Relaxed surfaces of BMn2Ru10Co8 (R-3m)

Miller indices refer to the conventional cell with roughly a = 5.3 Å, c = 32.1 Å. A slab's termination, or an adsorbate's site, needn't be the most stable one. Unless it was free, the lattice is the bulk crystal's, which may come from another functional.

A (0001) slab (2 B, 16 Co, 4 Mn and 20 Ru atoms, net moment 1.2 μB), relaxed in r2SCAN with the first 22 atoms held:
42
Lattice="5.3329 0 0 -2.6665 4.6185 0 0 0 33.6609" pbc="T T F"
Mn 0 0 11.525
Ru 2.666 0.077 11.727
Ru 1.4 2.271 11.727
Ru 3.933 2.271 11.727
Co 1.301 0.751 13.756
Co 4.032 0.751 13.756
Co 0 3.079 13.755
Co 2.666 3.116 13.756
Ru 0 0 15.806
Ru 2.666 0 15.806
Ru -1.333 2.309 15.806
Ru 1.333 2.309 15.806
Co 0 1.502 17.855
Co 2.666 1.539 17.857
Co -1.366 3.867 17.855
Co 1.366 3.867 17.855
Ru -1.267 2.348 19.885
Ru 1.267 2.348 19.885
Ru 0 4.541 19.885
Mn 0 0 20.087
B 2.666 1.539 21.128
Mn 0 3.079 22.17
Co 1.401 0.809 7.256
Co 3.932 0.809 7.256
Co 2.666 3.001 7.256
Co 0 3.079 7.265
Ru 0 1.47 9.213
Ru -1.393 3.883 9.213
Ru 1.393 3.883 9.213
Mn 2.666 1.539 9.47
B 0 3.079 10.477
Ru 1.267 0.732 22.372
Ru 4.066 0.732 22.372
Ru 2.666 3.155 22.372
Co 2.666 1.539 24.42
Co 0 1.591 24.408
Co -1.289 3.823 24.408
Co 1.289 3.823 24.408
Ru 1.325 0.765 26.37
Ru 4.008 0.765 26.37
Ru 0 3.079 26.425
Ru 2.666 3.089 26.37

A (0001) slab (4 B, 32 Co, 8 Mn and 40 Ru atoms, net moment 0.3 μB), relaxed in r2SCAN:
84
Lattice="5.3329 0 0 0 9.2369 0 0 0 35.7103" pbc="T T F"
B 2.666 7.756 7.323
Mn 2.666 4.605 8.216
Mn 0 9.229 8.172
Ru 2.666 0.149 8.442
Ru 1.266 6.874 8.441
Ru 4.066 6.874 8.441
Ru 1.304 2.331 8.519
Ru 4.029 2.331 8.519
Ru 0 4.591 8.506
Co 2.666 7.698 10.445
Co 1.285 0.761 10.484
Co 4.048 0.761 10.484
Co 0 3.088 10.511
Co 2.666 3.089 10.476
Co 1.358 5.359 10.478
Co 3.975 5.359 10.478
Co 0 7.753 10.475
Ru 0 -0.001 12.53
Ru 2.666 0.006 12.525
Ru 2.666 4.612 12.515
Ru 1.33 6.931 12.522
Ru 4.003 6.931 12.522
Ru 1.339 2.308 12.558
Ru 3.994 2.308 12.558
Ru 0 4.626 12.561
Co 0 1.498 14.585
Co 2.666 1.533 14.596
Co 1.373 3.87 14.585
Co 3.96 3.87 14.585
Co 2.666 6.122 14.572
Co 0 6.168 14.588
Co 1.309 8.483 14.576
Co 4.024 8.483 14.576
Ru 1.265 2.349 16.616
Ru 4.068 2.349 16.616
Ru 0 4.543 16.613
Ru 1.401 6.965 16.61
Ru 3.932 6.965 16.61
Ru 2.666 9.158 16.614
Mn 2.666 4.619 16.815
Mn 0 9.234 16.811
B 2.666 1.539 17.855
B 0 6.158 17.855
Mn 0 3.082 18.899
Mn 2.666 7.697 18.896
Ru 1.265 0.73 19.094
Ru 4.068 0.73 19.094
Ru 2.666 3.158 19.096
Ru 1.401 5.351 19.1
Ru 3.932 5.351 19.1
Ru 0 7.773 19.098
Co 2.666 1.546 21.115
Co 0 1.581 21.125
Co 1.309 3.833 21.135
Co 4.024 3.833 21.135
Co 0 6.148 21.123
Co 2.666 6.194 21.138
Co 1.373 8.446 21.125
Co 3.96 8.446 21.125
Ru 0 7.69 23.149
Ru 1.339 0.771 23.153
Ru 3.994 0.771 23.153
Ru 0 3.08 23.18
Ru 2.666 3.073 23.185
Ru 1.33 5.385 23.189
Ru 4.003 5.385 23.189
Ru 2.666 7.704 23.195
Co 1.285 2.318 25.226
Co 4.048 2.318 25.226
Co 0 4.563 25.236
Co 1.358 6.956 25.233
Co 3.975 6.956 25.233
Co 0 9.228 25.2
Co 2.666 9.227 25.235
Co 2.666 4.618 25.266
Ru 1.304 0.748 27.191
Ru 4.029 0.748 27.191
Ru 0 7.725 27.204
Ru 2.666 2.93 27.269
Ru 1.266 5.442 27.269
Ru 4.066 5.442 27.269
Mn 0 3.087 27.539
Mn 2.666 7.71 27.495
B 2.666 4.56 28.388
